Relaxed structures: P63/mmc GaSe(0001) on Fm-3m Cs2TeBr6(111)

4 cells of GaSe(0001) on 1 of Cs2TeBr6(111), with [2-1-10] along [10-1]; the film is strained by +2.4% and +2.4% in the plane and −1.1% along its normal. The learned potential PET-MAD placed the film on the substrate, for up to three pairs of terminations. DFT then relaxed up to 6 Å on each side of the interface, with the rest of the substrate held and the rest of the film rigid, and the same atoms of each slab alone.

The interface (18 Br, 6 Cs, 24 Ga, 24 Se and 3 Te atoms), relaxed in r2SCAN+rVV10:
75
Lattice="7.692 0 0 -3.846 6.6614 0 0 0 53.76" pbc="T T F"
Br -1.913 3.342 7.16
Br 1.911 3.341 7.161
Br -0.002 6.653 7.151
Cs 0.005 0.001 7.309
Te 3.848 2.221 8.688
Br 1.94 1.119 10.296
Br 5.75 1.124 10.293
Cs 0.004 4.444 10.336
Br 3.847 4.417 10.296
Br 0 2.224 13.474
Cs 3.846 2.22 13.472
Br -1.92 5.549 13.474
Br 1.92 5.549 13.474
Te 0 4.441 15.042
Cs 0 0 16.612
Br -1.92 3.333 16.609
Br 1.92 3.333 16.609
Br 0 6.658 16.609
Cs 0.025 4.458 19.747
Br 1.925 1.117 19.759
Br 5.8 1.118 19.76
Br 3.861 4.475 19.762
Te 0.018 0.019 21.368
Cs 3.869 2.243 22.732
Br 0.02 2.268 22.884
Br -1.88 5.557 22.885
Br 1.917 5.558 22.889
Se 1.966 1.141 26.08
Se 5.788 1.141 26.08
Se 0.031 4.465 26.067
Se 3.877 4.451 26.08
Ga 0.031 0.024 27.171
Ga 3.877 0.016 27.199
Ga -1.885 3.359 27.2
Ga 1.947 3.359 27.2
Ga 0.032 0.024 29.619
Ga 3.878 0.021 29.63
Ga -1.889 3.355 29.631
Ga 1.953 3.355 29.631
Se 1.955 1.134 30.744
Se 5.801 1.134 30.744
Se 0.032 4.465 30.744
Se 3.878 4.465 30.744
Se 0.031 0.024 33.981
Se 3.877 0.024 33.981
Se -1.892 3.355 33.981
Se 1.954 3.355 33.981
Ga 1.954 1.134 35.104
Ga 5.8 1.134 35.104
Ga 0.031 4.465 35.104
Ga 3.877 4.465 35.104
Ga 1.955 1.133 37.541
Ga 5.801 1.133 37.541
Ga 0.032 4.464 37.541
Ga 3.878 4.464 37.541
Se 0.032 0.023 38.663
Se 3.878 0.023 38.663
Se -1.891 3.354 38.663
Se 1.955 3.354 38.663
Se 1.955 1.134 41.901
Se 5.801 1.134 41.901
Se 0.032 4.464 41.901
Se 3.878 4.464 41.901
Ga 0.033 0.023 43.024
Ga 3.879 0.023 43.024
Ga -1.89 3.354 43.024
Ga 1.956 3.354 43.024
Ga 0.03 0.027 45.469
Ga 3.876 0.027 45.469
Ga -1.893 3.357 45.469
Ga 1.953 3.357 45.469
Se 1.954 1.137 46.594
Se 5.8 1.137 46.594
Se 0.031 4.468 46.594
Se 3.877 4.468 46.594

The strained slab of P63/mmc GaSe(0001) alone (24 Ga and 24 Se atoms), relaxed in r2SCAN+rVV10:
48
Lattice="7.692 0 0 -3.846 6.6614 0 0 0 33.6" pbc="T T F"
Se 1.956 1.136 6.528
Se 5.801 1.135 6.528
Se 0.032 4.467 6.528
Se 3.879 4.466 6.528
Ga 0.031 0.025 7.653
Ga 3.877 0.026 7.653
Ga -1.892 3.355 7.653
Ga 1.955 3.356 7.652
Ga 0.034 0.021 10.098
Ga 3.88 0.021 10.098
Ga -1.889 3.352 10.097
Ga 1.957 3.353 10.097
Se 1.956 1.133 11.222
Se 5.802 1.133 11.222
Se 0.033 4.463 11.222
Se 3.879 4.463 11.222
Se 0.032 0.023 14.459
Se 3.878 0.023 14.459
Se -1.891 3.354 14.459
Se 1.955 3.354 14.459
Ga 1.955 1.133 15.582
Ga 5.801 1.133 15.582
Ga 0.032 4.464 15.582
Ga 3.878 4.464 15.582
Ga 1.957 1.132 18.019
Ga 5.803 1.132 18.019
Ga 0.034 4.463 18.019
Ga 3.88 4.463 18.019
Se 0.034 0.021 19.141
Se 3.88 0.021 19.141
Se -1.889 3.352 19.141
Se 1.957 3.352 19.141
Se 1.956 1.132 22.378
Se 5.802 1.132 22.378
Se 0.033 4.463 22.378
Se 3.879 4.463 22.378
Ga 0.034 0.022 23.502
Ga 3.88 0.022 23.502
Ga -1.889 3.353 23.502
Ga 1.957 3.353 23.502
Ga 0.031 0.025 25.947
Ga 3.877 0.025 25.947
Ga -1.892 3.356 25.947
Ga 1.954 3.356 25.947
Se 1.956 1.136 27.072
Se 5.801 1.136 27.072
Se 0.033 4.467 27.072
Se 3.878 4.467 27.072
